Relaxed point defects in ZnTiO3 (R-3)

Each is one defect in a periodic cell, named by the atoms that it adds and removes. Nearby atoms may have rearranged, and its site needn't be the most stable one. Unless it was free, the lattice is the bulk crystal's, which may come from another functional.

O in place of one Ti atom (O49Ti15Zn16, charge -2), loosely relaxed in r2SCAN:
80
Lattice="-5.0711 -8.7833 0 -10.1421 0 0 -5.0711 -2.9278 -9.2494" pbc="T T T"
Ti -15.22 -8.769 -8.977
Ti -10.131 -8.789 -8.985
Ti -12.691 -4.403 -8.976
Ti -7.613 -4.371 -8.945
O -14.242 -10.155 -8.159
O -9.162 -10.173 -8.194
O -16.907 -8.928 -8.159
O -11.843 -8.905 -8.219
O -9.447 -7.246 -8.168
O -11.692 -5.763 -8.169
O -6.642 -5.776 -8.181
O -9.296 -4.557 -8.153
O -14.367 -4.532 -8.173
O -11.943 -2.847 -8.232
O -6.906 -2.83 -8.173
O -14.511 -7.241 -8.135
Zn -12.653 -7.313 -7.301
Zn -7.627 -7.284 -7.295
Zn -10.163 -2.947 -7.302
Zn -5.082 -2.935 -7.07
Zn -12.767 -10.252 -6.571
Zn -17.714 -10.185 -6.593
Zn -15.193 -5.912 -6.555
Zn -10.119 -5.841 -6.519
O -10.924 -10.216 -5.911
O -5.965 -4.337 -5.87
O -13.527 -3.008 -5.929
O -15.888 -10.311 -5.773
O -13.553 -8.601 -5.735
O -8.489 -8.649 -5.721
O -16.219 -7.441 -5.747
O -11.13 -7.399 -5.734
O -8.319 -5.964 -5.681
O -13.374 -5.911 -5.71
O -10.985 -4.227 -5.731
O -8.598 -3.043 -5.744
Ti -10.223 -8.895 -4.979
Ti -12.753 -4.253 -4.959
Ti -15.233 -8.805 -4.905
Ti -7.434 -4.319 -4.873
Ti -12.672 -7.275 -4.36
Ti -7.663 -7.316 -4.377
Ti -10.096 -3.003 -4.368
O -11.68 -8.726 -3.567
O -11.814 -3.054 -3.581
O -6.631 -8.699 -3.539
O -9.288 -7.593 -3.481
O -14.36 -7.454 -3.532
O -11.975 -5.804 -3.503
O -6.879 -5.811 -3.55
O -9.259 -4.384 -3.513
O -7.04 -3.142 -3.46
O -4.297 -1.526 -3.515
O -9.473 -1.389 -3.543
O -3.93 -4.282 -3.443
O -4.918 -2.815 -3.438
Zn -10.149 -5.931 -2.701
Zn -5.067 -5.793 -2.735
Zn -7.62 -1.452 -2.737
Zn -2.442 -1.47 -2.651
Zn -15.202 -8.757 -1.975
Zn -7.637 -4.376 -1.954
Zn -10.143 -8.767 -1.922
Zn -12.641 -4.389 -1.937
O -13.367 -8.859 -1.146
O -8.307 -8.855 -1.092
O -5.926 -7.156 -1.124
O -10.996 -7.138 -1.104
O -13.662 -5.942 -1.109
O -8.598 -5.934 -1.109
O -5.761 -4.468 -1.122
O -10.85 -4.447 -1.074
O -8.475 -2.764 -1.061
O -3.362 -2.751 -1.08
O -11.116 -1.524 -1.108
O -6.042 -1.538 -1.119
Ti -12.7 -7.332 -0.289
Ti -7.588 -7.308 -0.286
Ti -10.154 -2.892 -0.26
Ti -5.067 -2.924 -0.328

O in place of one Ti atom (O49Ti15Zn16, charge -4), loosely relaxed in r2SCAN:
80
Lattice="-5.0711 -8.7833 0 -10.1421 0 0 -5.0711 -2.9278 -9.2494" pbc="T T T"
Ti -15.22 -8.785 -8.954
Ti -10.123 -8.787 -8.981
Ti -12.699 -4.421 -8.973
Ti -7.628 -4.362 -8.953
O -11.864 -8.851 -8.302
O -9.14 -10.184 -8.208
O -11.702 -5.77 -8.159
O -6.647 -5.777 -8.19
O -14.388 -4.538 -8.189
O -11.925 -2.872 -8.242
O -6.9 -2.833 -8.19
O -14.247 -10.162 -8.132
O -16.903 -8.936 -8.134
O -9.441 -7.261 -8.141
O -14.513 -7.246 -8.144
O -9.294 -4.553 -8.146
Zn -12.635 -7.326 -7.257
Zn -7.622 -7.285 -7.26
Zn -10.184 -2.988 -7.254
Zn -5.084 -2.92 -7.025
Zn -12.805 -10.27 -6.565
Zn -17.711 -10.213 -6.557
Zn -15.189 -5.906 -6.544
Zn -10.143 -5.886 -6.377
O -10.958 -10.105 -6.15
O -13.499 -3.062 -5.985
O -5.954 -4.332 -5.868
O -15.888 -10.32 -5.754
O -16.193 -7.446 -5.765
O -8.464 -8.682 -5.687
O -13.563 -8.623 -5.748
O -11.16 -7.437 -5.729
O -8.293 -5.97 -5.711
O -13.375 -5.945 -5.732
O -10.989 -4.241 -5.714
O -8.586 -3.058 -5.728
Ti -10.18 -9.069 -4.874
Ti -15.219 -8.788 -4.889
Ti -12.874 -4.294 -4.857
Ti -7.407 -4.317 -4.826
Ti -12.599 -7.297 -4.38
Ti -7.703 -7.323 -4.373
Ti -10.115 -3.035 -4.384
O -4.874 -1.97 -4.095
O -11.82 -3.083 -3.559
O -11.688 -8.742 -3.529
O -6.587 -8.667 -3.526
O -14.329 -7.499 -3.539
O -9.289 -7.397 -3.512
O -11.911 -5.858 -3.518
O -6.877 -5.829 -3.546
O -9.257 -4.367 -3.508
O -3.922 -4.441 -3.466
O -9.453 -1.421 -3.54
O -6.989 -3.217 -3.435
O -4.143 -1.074 -3.216
Zn -5.058 -5.822 -2.796
Zn -7.573 -1.52 -2.775
Zn -2.34 -1.488 -2.668
Zn -10.156 -5.868 -2.649
Zn -15.165 -8.756 -2.003
Zn -12.713 -4.395 -1.967
Zn -7.603 -4.4 -1.941
Zn -10.176 -8.755 -1.841
O -13.364 -8.87 -1.132
O -5.911 -7.167 -1.128
O -10.989 -7.143 -1.075
O -13.648 -5.957 -1.078
O -8.606 -5.925 -1.095
O -10.89 -4.456 -1.068
O -5.732 -4.466 -1.107
O -8.486 -2.79 -1.061
O -3.381 -2.764 -1.058
O -6.069 -1.585 -1.105
O -11.116 -1.525 -1.119
O -8.314 -8.827 -1.042
Ti -12.709 -7.348 -0.267
Ti -7.566 -7.297 -0.28
Ti -10.166 -2.907 -0.26
Ti -5.07 -2.934 -0.272

O in place of one Ti atom (O49Ti15Zn16, charge -1, atomic moments summing to 0.9 μB), loosely relaxed in r2SCAN:
80
Lattice="-5.0711 -8.7833 0 -10.1421 0 0 -5.0711 -2.9278 -9.2494" pbc="T T T"
Ti -15.213 -8.76 -8.974
Ti -10.139 -8.781 -8.973
Ti -12.689 -4.385 -8.99
Ti -7.599 -4.377 -8.947
O -11.928 -2.834 -8.253
O -14.236 -10.155 -8.158
O -9.157 -10.162 -8.197
O -16.905 -8.922 -8.157
O -11.846 -8.903 -8.218
O -9.447 -7.242 -8.158
O -11.686 -5.752 -8.183
O -6.623 -5.769 -8.173
O -9.289 -4.554 -8.165
O -14.353 -4.52 -8.182
O -6.902 -2.834 -8.177
O -14.499 -7.232 -8.13
Zn -12.65 -7.304 -7.311
Zn -7.619 -7.282 -7.303
Zn -10.157 -2.94 -7.315
Zn -5.085 -2.924 -7.073
Zn -17.717 -10.175 -6.594
Zn -12.776 -10.242 -6.567
Zn -15.199 -5.918 -6.557
Zn -10.111 -5.841 -6.555
O -13.515 -3.016 -5.954
O -10.94 -10.22 -5.896
O -5.96 -4.337 -5.863
O -15.892 -10.316 -5.761
O -10.979 -4.227 -5.758
O -8.509 -8.667 -5.694
O -13.561 -8.587 -5.72
O -16.235 -7.448 -5.749
O -11.147 -7.381 -5.741
O -8.329 -5.982 -5.693
O -13.394 -5.893 -5.686
O -8.601 -3.047 -5.742
Ti -10.266 -8.861 -4.992
Ti -12.698 -4.241 -4.996
Ti -15.249 -8.8 -4.906
Ti -7.45 -4.361 -4.912
Ti -12.711 -7.262 -4.353
Ti -7.679 -7.334 -4.373
Ti -10.082 -2.984 -4.363
O -11.684 -8.716 -3.568
O -6.896 -5.819 -3.557
O -11.813 -3.092 -3.573
O -4.201 -1.73 -3.621
O -6.633 -8.703 -3.536
O -9.312 -7.614 -3.476
O -14.379 -7.442 -3.523
O -12.042 -5.758 -3.49
O -9.253 -4.385 -3.521
O -4.088 -4.141 -3.493
O -7.043 -3.163 -3.481
O -9.464 -1.391 -3.534
O -4.833 -2.9 -3.207
Zn -10.173 -5.925 -2.717
Zn -5.122 -5.846 -2.67
Zn -7.597 -1.455 -2.742
Zn -2.402 -1.475 -2.633
Zn -15.189 -8.762 -1.957
Zn -10.15 -8.72 -1.885
Zn -12.606 -4.402 -1.917
Zn -7.648 -4.389 -1.949
O -13.354 -8.846 -1.15
O -6.013 -1.532 -1.154
O -8.306 -8.868 -1.108
O -5.924 -7.158 -1.118
O -11.005 -7.1 -1.117
O -13.675 -5.923 -1.127
O -8.594 -5.944 -1.11
O -5.765 -4.461 -1.123
O -10.817 -4.441 -1.068
O -8.458 -2.754 -1.077
O -3.339 -2.784 -1.072
O -11.107 -1.527 -1.11
Ti -12.705 -7.314 -0.288
Ti -7.591 -7.316 -0.282
Ti -10.131 -2.887 -0.257
Ti -5.06 -2.917 -0.32

O in place of one Ti atom (O49Ti15Zn16, charge -3, atomic moments summing to 0.9 μB), loosely relaxed in r2SCAN:
80
Lattice="-5.0711 -8.7833 0 -10.1421 0 0 -5.0711 -2.9278 -9.2494" pbc="T T T"
Ti -15.227 -8.776 -8.97
Ti -10.113 -8.781 -8.987
Ti -12.694 -4.413 -8.974
Ti -7.614 -4.366 -8.944
O -14.243 -10.156 -8.156
O -9.167 -10.177 -8.186
O -11.836 -8.895 -8.23
O -9.438 -7.238 -8.187
O -11.683 -5.77 -8.188
O -6.642 -5.774 -8.183
O -14.372 -4.538 -8.173
O -9.297 -4.549 -8.168
O -11.953 -2.857 -8.215
O -6.897 -2.824 -8.168
O -16.904 -8.934 -8.145
O -14.515 -7.245 -8.146
Zn -12.653 -7.308 -7.301
Zn -7.631 -7.282 -7.293
Zn -10.171 -2.955 -7.285
Zn -5.081 -2.938 -7.045
Zn -12.763 -10.268 -6.566
Zn -17.724 -10.209 -6.574
Zn -15.191 -5.91 -6.545
Zn -10.133 -5.817 -6.505
O -10.921 -10.201 -5.913
O -5.97 -4.339 -5.87
O -13.559 -3.001 -5.898
O -15.901 -10.318 -5.771
O -13.554 -8.628 -5.752
O -11.122 -7.401 -5.76
O -13.356 -5.952 -5.755
O -8.607 -3.05 -5.751
O -8.483 -8.641 -5.744
O -16.202 -7.443 -5.75
O -8.315 -5.962 -5.708
O -11.013 -4.226 -5.726
Ti -10.217 -8.873 -4.989
Ti -15.219 -8.817 -4.905
Ti -12.856 -4.281 -4.882
Ti -7.437 -4.311 -4.856
Ti -12.66 -7.277 -4.371
Ti -7.664 -7.31 -4.394
Ti -10.136 -3.039 -4.385
O -11.688 -8.737 -3.585
O -11.844 -3.067 -3.562
O -9.48 -1.414 -3.55
O -6.628 -8.693 -3.546
O -14.347 -7.506 -3.534
O -9.278 -7.526 -3.507
O -11.888 -5.882 -3.522
O -6.899 -5.82 -3.55
O -3.894 -4.536 -3.481
O -9.279 -4.382 -3.52
O -7.056 -3.176 -3.457
O -4.881 -2.516 -3.378
O -4.277 -1.244 -3.441
Zn -5.091 -5.84 -2.753
Zn -7.606 -1.472 -2.771
Zn -10.126 -5.919 -2.683
Zn -2.417 -1.464 -2.648
Zn -15.189 -8.767 -1.988
Zn -12.678 -4.415 -1.985
Zn -7.633 -4.376 -1.955
Zn -10.138 -8.746 -1.918
O -13.368 -8.864 -1.139
O -8.299 -8.838 -1.072
O -10.991 -7.151 -1.087
O -5.92 -7.153 -1.133
O -13.647 -5.957 -1.076
O -8.595 -5.926 -1.104
O -10.873 -4.453 -1.072
O -5.758 -4.466 -1.128
O -8.482 -2.771 -1.06
O -3.343 -2.746 -1.087
O -11.11 -1.518 -1.105
O -6.057 -1.522 -1.109
Ti -5.062 -2.918 -0.364
Ti -12.701 -7.344 -0.273
Ti -7.577 -7.298 -0.276
Ti -10.16 -2.903 -0.264

Zn in place of one O atom (O47Ti16Zn17, charge +2), loosely relaxed in r2SCAN:
80
Lattice="-5.0711 -8.7833 0 -10.1421 0 0 -5.0711 -2.9278 -9.2494" pbc="T T T"
Ti -12.741 -4.4 -9.205
Ti -15.183 -8.777 -8.971
Ti -7.592 -4.376 -8.985
Ti -10.126 -8.784 -8.927
O -14.172 -10.126 -8.156
O -16.872 -8.968 -8.154
O -14.511 -7.233 -8.15
O -11.769 -5.751 -8.206
O -6.618 -5.775 -8.187
O -14.339 -4.558 -8.203
O -9.289 -4.551 -8.202
O -6.897 -2.852 -8.164
O -9.13 -10.175 -8.115
O -11.803 -8.958 -8.141
O -9.419 -7.227 -8.14
O -11.974 -2.955 -8.132
Zn -12.679 -7.348 -7.356
Zn -5.06 -2.956 -7.35
Zn -10.007 -2.865 -7.373
Zn -7.546 -7.338 -7.322
Zn -11.827 -4.421 -6.659
Zn -12.649 -10.226 -6.582
Zn -15.176 -5.833 -6.559
Zn -17.785 -10.253 -6.507
Zn -9.994 -5.968 -6.527
O -5.929 -4.211 -5.752
O -8.626 -3.013 -5.76
O -15.927 -10.328 -5.739
O -10.842 -10.301 -5.72
O -13.522 -8.6 -5.737
O -8.45 -8.598 -5.723
O -16.181 -7.389 -5.74
O -11.13 -7.405 -5.741
O -8.233 -5.941 -5.746
O -13.338 -5.845 -5.699
O -13.641 -3.069 -5.676
Ti -15.224 -8.759 -4.934
Ti -10.114 -8.737 -4.891
Ti -7.61 -4.388 -4.923
Ti -12.897 -4.406 -4.465
Ti -12.676 -7.34 -4.381
Ti -10.121 -2.88 -4.374
Ti -5.15 -2.844 -4.41
Ti -7.587 -7.312 -4.337
O -14.361 -7.476 -3.562
O -9.217 -4.328 -3.628
O -6.804 -3.08 -3.562
O -11.681 -8.672 -3.532
O -6.611 -8.695 -3.537
O -9.287 -7.461 -3.541
O -11.999 -5.791 -3.464
O -6.926 -5.758 -3.523
O -11.814 -3.104 -3.541
O -9.449 -1.385 -3.543
O -4.373 -1.377 -3.548
O -4.252 -4.282 -3.419
Zn -7.601 -1.436 -2.795
Zn -10.129 -5.842 -2.681
Zn -2.543 -1.462 -2.694
Zn -5.12 -5.918 -2.63
Zn -15.227 -8.785 -1.954
Zn -10.128 -8.768 -1.937
Zn -7.576 -4.396 -1.949
Zn -12.653 -4.406 -1.651
O -8.488 -2.777 -1.181
O -6.051 -1.564 -1.169
O -13.376 -8.833 -1.147
O -8.292 -8.847 -1.113
O -10.981 -7.176 -1.067
O -5.891 -7.155 -1.097
O -13.654 -5.965 -1.068
O -8.572 -5.935 -1.114
O -10.801 -4.488 -1.103
O -3.39 -2.756 -1.131
O -11.128 -1.559 -1.127
O -5.773 -4.476 -1.048
Ti -7.587 -7.31 -0.307
Ti -10.16 -2.919 -0.282
Ti -5.069 -2.911 -0.301
Ti -12.654 -7.312 -0.246

Zn in place of one O atom (O47Ti16Zn17, charge +4), loosely relaxed in r2SCAN:
80
Lattice="-5.0711 -8.7833 0 -10.1421 0 0 -5.0711 -2.9278 -9.2494" pbc="T T T"
Ti -7.583 -4.387 -8.965
Ti -10.1 -8.869 -8.936
Ti -15.141 -8.763 -8.94
O -9.343 -7.286 -8.215
O -14.276 -4.525 -8.173
O -9.103 -10.208 -8.076
O -14.148 -10.124 -8.128
O -16.838 -8.987 -8.113
O -11.771 -8.991 -8.136
O -14.476 -7.227 -8.089
O -6.585 -5.777 -8.146
O -11.674 -5.726 -8.072
O -9.275 -4.603 -8.14
O -11.915 -2.979 -8.083
O -6.929 -2.864 -8.136
Zn -10.032 -2.892 -7.464
Zn -12.625 -7.39 -7.379
Zn -5.122 -2.931 -7.379
Zn -7.525 -7.354 -7.307
Zn -12.73 -4.402 -6.891
Zn -10.004 -6.055 -6.734
Zn -12.702 -10.24 -6.561
Zn -17.724 -10.218 -6.453
Zn -15.233 -5.853 -6.503
O -8.303 -5.947 -5.751
O -8.718 -3.049 -5.759
O -15.88 -10.36 -5.66
O -10.867 -10.288 -5.715
O -13.5 -8.576 -5.707
O -8.447 -8.589 -5.718
O -16.199 -7.396 -5.73
O -11.115 -7.337 -5.735
O -5.931 -4.193 -5.74
O -13.343 -5.77 -5.611
O -13.548 -3.07 -5.626
Ti -15.209 -8.713 -4.913
Ti -10.114 -8.718 -4.901
Ti -7.657 -4.43 -4.937
Ti -12.663 -7.302 -4.368
Ti -5.208 -2.824 -4.416
Ti -7.6 -7.331 -4.317
Ti -12.928 -4.363 -4.292
Ti -10.029 -2.77 -4.262
O -14.351 -7.443 -3.566
O -9.204 -4.319 -3.601
O -11.76 -3.074 -3.556
O -6.821 -3.067 -3.56
O -4.374 -1.375 -3.565
O -6.596 -8.689 -3.518
O -11.645 -8.615 -3.526
O -9.282 -7.471 -3.518
O -6.933 -5.752 -3.546
O -11.977 -5.755 -3.419
O -4.281 -4.256 -3.353
O -9.383 -1.309 -3.45
Zn -7.513 -1.384 -2.868
Zn -10.11 -5.84 -2.66
Zn -2.547 -1.45 -2.686
Zn -5.141 -5.932 -2.621
Zn -7.578 -4.426 -1.974
Zn -15.201 -8.793 -1.906
Zn -10.079 -8.74 -1.946
Zn -12.616 -4.461 -1.498
O -5.982 -1.582 -1.175
O -13.319 -8.854 -1.126
O -8.274 -8.877 -1.088
O -5.874 -7.177 -1.083
O -8.562 -5.949 -1.096
O -10.755 -4.475 -1.055
O -8.432 -2.823 -1.124
O -3.349 -2.775 -1.119
O -11.09 -1.565 -1.075
O -10.949 -7.182 -1.029
O -13.628 -6.027 -1.05
O -5.779 -4.494 -1.049
Ti -7.585 -7.321 -0.29
Ti -5.011 -2.993 -0.306
Ti -12.593 -7.32 -0.182
Ti -10.137 -2.91 -0.206
Ti -7.558 -1.502 -0.126

Zn in place of one O atom (O47Ti16Zn17, charge +3, atomic moments summing to 0.6 μB), loosely relaxed in r2SCAN:
80
Lattice="-5.0711 -8.7833 0 -10.1421 0 0 -5.0711 -2.9278 -9.2494" pbc="T T T"
Ti -15.153 -8.776 -8.936
Ti -10.105 -8.836 -8.928
Ti -7.584 -4.381 -8.95
O -9.385 -7.26 -8.174
O -11.696 -5.753 -8.155
O -9.108 -10.197 -8.09
O -14.162 -10.142 -8.131
O -16.855 -8.968 -8.127
O -11.781 -8.987 -8.135
O -14.476 -7.239 -8.101
O -6.585 -5.772 -8.14
O -14.228 -4.558 -8.14
O -9.281 -4.579 -8.136
O -11.926 -2.959 -8.135
O -6.896 -2.861 -8.134
Zn -12.631 -7.384 -7.37
Zn -5.065 -2.967 -7.362
Zn -10.055 -2.889 -7.377
Zn -7.559 -7.334 -7.296
Zn -12.44 -4.408 -6.798
Zn -12.672 -10.254 -6.568
Zn -10.047 -5.928 -6.637
Zn -17.764 -10.218 -6.469
Zn -15.199 -5.855 -6.512
O -15.908 -10.356 -5.703
O -10.852 -10.289 -5.713
O -13.512 -8.601 -5.712
O -8.454 -8.585 -5.714
O -16.198 -7.399 -5.729
O -11.125 -7.351 -5.747
O -8.295 -5.94 -5.735
O -5.928 -4.207 -5.745
O -13.602 -3.07 -5.662
O -8.671 -3.038 -5.743
O -13.355 -5.813 -5.633
Ti -15.226 -8.745 -4.922
Ti -10.13 -8.72 -4.903
Ti -7.616 -4.417 -4.924
Ti -12.685 -7.323 -4.379
Ti -5.153 -2.836 -4.411
Ti -7.604 -7.323 -4.32
Ti -12.861 -4.382 -4.343
Ti -10.064 -2.838 -4.305
O -14.362 -7.46 -3.56
O -9.202 -4.324 -3.585
O -6.798 -3.077 -3.564
O -4.369 -1.372 -3.555
O -6.607 -8.697 -3.526
O -11.663 -8.64 -3.533
O -9.287 -7.472 -3.515
O -6.924 -5.758 -3.53
O -11.782 -3.071 -3.518
O -9.417 -1.349 -3.491
O -11.974 -5.78 -3.433
O -4.245 -4.26 -3.385
Zn -7.549 -1.416 -2.869
Zn -2.547 -1.449 -2.668
Zn -5.119 -5.913 -2.622
Zn -10.112 -5.848 -2.647
Zn -7.576 -4.413 -1.96
Zn -15.213 -8.789 -1.936
Zn -10.096 -8.755 -1.941
Zn -12.624 -4.428 -1.525
O -8.456 -2.799 -1.154
O -5.998 -1.575 -1.171
O -8.274 -8.872 -1.087
O -13.343 -8.84 -1.144
O -5.877 -7.169 -1.087
O -13.637 -5.998 -1.055
O -8.56 -5.945 -1.091
O -10.765 -4.471 -1.056
O -5.768 -4.489 -1.054
O -3.357 -2.759 -1.099
O -11.085 -1.555 -1.061
O -10.956 -7.172 -1.046
Ti -7.578 -7.319 -0.288
Ti -5.036 -2.969 -0.285
Ti -12.61 -7.318 -0.205
Ti -10.131 -2.911 -0.211
Ti -7.591 -1.485 -0.09

Zn in place of one Ti atom (O48Ti15Zn17, charge -1, atomic moments summing to 0.9 μB), loosely relaxed in r2SCAN:
80
Lattice="-5.0711 -8.7833 0 -10.1421 0 0 -5.0711 -2.9278 -9.2494" pbc="T T T"
Ti -15.216 -8.785 -8.968
Ti -10.122 -8.791 -8.963
Ti -12.69 -4.414 -8.966
Ti -7.612 -4.375 -8.974
O -9.156 -10.178 -8.152
O -11.826 -8.933 -8.168
O -14.516 -7.246 -8.154
O -6.635 -5.772 -8.177
O -14.377 -4.548 -8.162
O -11.976 -2.865 -8.157
O -6.899 -2.843 -8.166
O -14.23 -10.155 -8.146
O -16.895 -8.949 -8.147
O -9.442 -7.248 -8.141
O -11.698 -5.771 -8.137
O -9.29 -4.552 -8.147
Zn -12.669 -7.324 -7.298
Zn -7.606 -7.307 -7.304
Zn -10.149 -2.935 -7.304
Zn -5.083 -2.927 -7.215
Zn -17.742 -10.223 -6.558
Zn -12.701 -10.24 -6.564
Zn -15.202 -5.874 -6.566
Zn -10.142 -5.861 -6.517
O -10.88 -10.282 -5.779
O -5.945 -4.274 -5.799
O -13.639 -2.999 -5.756
O -15.907 -10.318 -5.737
O -13.537 -8.61 -5.732
O -8.463 -8.614 -5.733
O -16.196 -7.415 -5.746
O -11.126 -7.403 -5.699
O -13.369 -5.924 -5.733
O -8.302 -5.927 -5.725
O -10.997 -4.234 -5.711
O -8.594 -3.016 -5.736
Ti -10.135 -8.851 -4.882
Ti -15.222 -8.775 -4.905
Ti -12.72 -4.362 -4.904
Ti -7.547 -4.369 -4.929
Ti -12.655 -7.321 -4.357
Ti -7.632 -7.305 -4.356
Ti -10.14 -2.948 -4.355
Zn -5.049 -2.916 -4.271
O -11.718 -8.703 -3.525
O -6.617 -8.679 -3.535
O -14.352 -7.492 -3.533
O -9.288 -7.424 -3.537
O -11.964 -5.784 -3.51
O -6.891 -5.785 -3.545
O -3.999 -4.391 -3.472
O -9.17 -4.304 -3.521
O -11.829 -3.069 -3.543
O -6.831 -3.134 -3.48
O -9.448 -1.393 -3.533
O -4.355 -1.254 -3.473
Zn -5.073 -5.868 -2.711
Zn -10.136 -5.849 -2.673
Zn -7.607 -1.479 -2.713
Zn -2.551 -1.449 -2.722
Zn -15.212 -8.782 -1.955
Zn -10.137 -8.809 -1.951
Zn -12.7 -4.392 -1.952
Zn -7.581 -4.374 -1.956
O -13.376 -8.867 -1.107
O -8.303 -8.84 -1.081
O -10.981 -7.174 -1.097
O -5.917 -7.153 -1.111
O -13.65 -5.956 -1.076
O -8.585 -5.919 -1.102
O -10.867 -4.467 -1.097
O -5.753 -4.471 -1.086
O -8.472 -2.774 -1.084
O -3.394 -2.76 -1.093
O -6.067 -1.567 -1.088
O -11.134 -1.548 -1.123
Ti -12.673 -7.34 -0.277
Ti -7.594 -7.307 -0.282
Ti -10.164 -2.913 -0.284
Ti -5.072 -2.926 -0.273

Ti in place of one O atom (O47Ti17Zn16, charge +2), loosely relaxed in r2SCAN:
80
Lattice="-5.0711 -8.7833 0 -10.1421 0 0 -5.0711 -2.9278 -9.2494" pbc="T T T"
Ti -10.132 -8.81 -8.978
Ti -7.602 -4.4 -8.99
Ti -15.19 -8.792 -8.929
O -11.8 -8.993 -8.155
O -9.402 -7.283 -8.236
O -6.608 -5.78 -8.162
O -11.729 -5.745 -8.168
O -9.272 -4.555 -8.198
O -6.929 -2.855 -8.171
O -14.203 -10.162 -8.14
O -9.122 -10.19 -8.142
O -16.893 -8.932 -8.143
O -14.476 -7.236 -8.13
O -14.288 -4.545 -8.111
O -11.938 -2.916 -8.108
Zn -12.612 -7.393 -7.362
Zn -5.134 -2.899 -7.382
Zn -7.674 -7.265 -7.295
Zn -10.038 -2.942 -7.315
Ti -12.608 -4.38 -6.931
Zn -12.671 -10.241 -6.588
Zn -15.256 -5.904 -6.557
Zn -17.726 -10.143 -6.535
Zn -10.262 -5.496 -6.073
O -10.831 -10.308 -5.754
O -5.897 -4.221 -5.778
O -15.893 -10.355 -5.722
O -13.522 -8.611 -5.737
O -8.457 -8.574 -5.734
O -16.225 -7.414 -5.738
O -11.125 -7.364 -5.74
O -13.348 -5.856 -5.743
O -8.333 -5.912 -5.725
O -13.561 -3.047 -5.745
O -8.587 -3.012 -5.724
Ti -15.229 -8.755 -4.928
Ti -10.136 -8.743 -4.938
Ti -7.556 -4.41 -4.922
Ti -12.725 -4.419 -4.458
Ti -12.676 -7.364 -4.386
Ti -5.072 -2.881 -4.418
Ti -7.615 -7.328 -4.331
Ti -10.041 -2.867 -4.335
O -11.674 -8.69 -3.558
O -14.367 -7.462 -3.591
O -9.164 -4.322 -3.572
O -6.737 -3.095 -3.58
O -4.338 -1.386 -3.595
O -6.615 -8.705 -3.541
O -9.297 -7.482 -3.528
O -11.941 -5.838 -3.459
O -6.906 -5.77 -3.545
O -4.184 -4.301 -3.483
O -11.745 -3.088 -3.524
O -9.416 -1.351 -3.52
Zn -7.554 -1.472 -2.842
Zn -5.095 -5.891 -2.656
Zn -2.537 -1.469 -2.681
Zn -10.099 -5.854 -2.629
Zn -15.218 -8.791 -1.954
Zn -10.111 -8.768 -1.954
Zn -7.576 -4.415 -1.95
Zn -12.655 -4.407 -1.613
O -13.362 -8.809 -1.179
O -8.486 -2.789 -1.194
O -5.997 -1.574 -1.193
O -8.28 -8.864 -1.132
O -5.909 -7.17 -1.124
O -13.652 -5.988 -1.116
O -8.582 -5.942 -1.096
O -10.799 -4.476 -1.074
O -5.779 -4.481 -1.07
O -3.38 -2.755 -1.123
O -11.09 -1.561 -1.091
O -10.968 -7.176 -1.047
Ti -12.657 -7.309 -0.254
Ti -7.597 -7.33 -0.31
Ti -10.134 -2.929 -0.25
Ti -5.044 -2.961 -0.211
Ti -7.576 -1.477 -0.084

Ti in place of one O atom (O47Ti17Zn16, charge +4), loosely relaxed in r2SCAN:
80
Lattice="-5.0711 -8.7833 0 -10.1421 0 0 -5.0711 -2.9278 -9.2494" pbc="T T T"
Ti -7.596 -4.362 -8.968
Ti -15.166 -8.786 -8.942
Ti -10.15 -8.805 -8.943
O -9.443 -7.223 -8.157
O -6.615 -5.775 -8.159
O -9.293 -4.56 -8.162
O -6.932 -2.838 -8.153
O -9.125 -10.169 -8.115
O -14.184 -10.141 -8.139
O -16.885 -8.964 -8.129
O -11.809 -8.977 -8.146
O -14.494 -7.231 -8.11
O -11.75 -5.653 -8.073
O -14.263 -4.532 -8.116
O -11.942 -3.007 -8.105
Zn -12.654 -7.39 -7.362
Zn -5.136 -2.893 -7.375
Zn -7.606 -7.314 -7.301
Zn -10.035 -2.891 -7.347
Ti -12.654 -4.358 -6.969
Zn -12.679 -10.243 -6.574
Zn -17.741 -10.166 -6.461
Zn -15.249 -5.888 -6.504
Zn -10.109 -5.853 -6.521
O -11.14 -7.393 -5.761
O -5.908 -4.218 -5.772
O -15.901 -10.353 -5.718
O -10.845 -10.325 -5.736
O -13.516 -8.609 -5.718
O -8.461 -8.574 -5.736
O -16.217 -7.42 -5.742
O -8.303 -5.937 -5.738
O -13.33 -5.797 -5.715
O -13.549 -3.099 -5.735
O -8.646 -3.034 -5.744
Ti -15.237 -8.752 -4.924
Ti -10.128 -8.76 -4.933
Ti -7.59 -4.421 -4.939
Ti -12.679 -7.353 -4.398
Ti -5.078 -2.901 -4.414
Ti -7.614 -7.322 -4.328
Ti -12.712 -4.43 -4.347
Ti -10.05 -2.857 -4.325
O -14.354 -7.454 -3.583
O -9.171 -4.316 -3.58
O -6.747 -3.121 -3.579
O -4.344 -1.397 -3.597
O -11.657 -8.655 -3.544
O -6.604 -8.694 -3.532
O -9.292 -7.49 -3.527
O -6.911 -5.769 -3.545
O -11.757 -3.068 -3.499
O -9.425 -1.348 -3.497
O -11.917 -5.839 -3.446
O -4.188 -4.291 -3.44
Zn -7.541 -1.459 -3.085
Zn -5.101 -5.901 -2.654
Zn -2.546 -1.435 -2.686
Zn -10.077 -5.854 -2.649
Zn -15.244 -8.779 -1.956
Zn -10.101 -8.728 -1.972
Zn -7.568 -4.438 -1.987
Zn -12.642 -4.399 -1.594
O -8.47 -2.83 -1.153
O -5.992 -1.572 -1.21
O -8.283 -8.866 -1.112
O -13.388 -8.798 -1.139
O -5.895 -7.142 -1.099
O -13.651 -5.956 -1.074
O -8.59 -5.942 -1.097
O -10.797 -4.47 -1.063
O -3.376 -2.748 -1.113
O -11.091 -1.551 -1.061
O -10.982 -7.181 -1.028
O -5.787 -4.456 -1.04
Ti -7.595 -7.319 -0.307
Ti -4.996 -2.965 -0.256
Ti -7.59 -1.468 -0.306
Ti -12.651 -7.242 -0.211
Ti -10.181 -2.936 -0.209
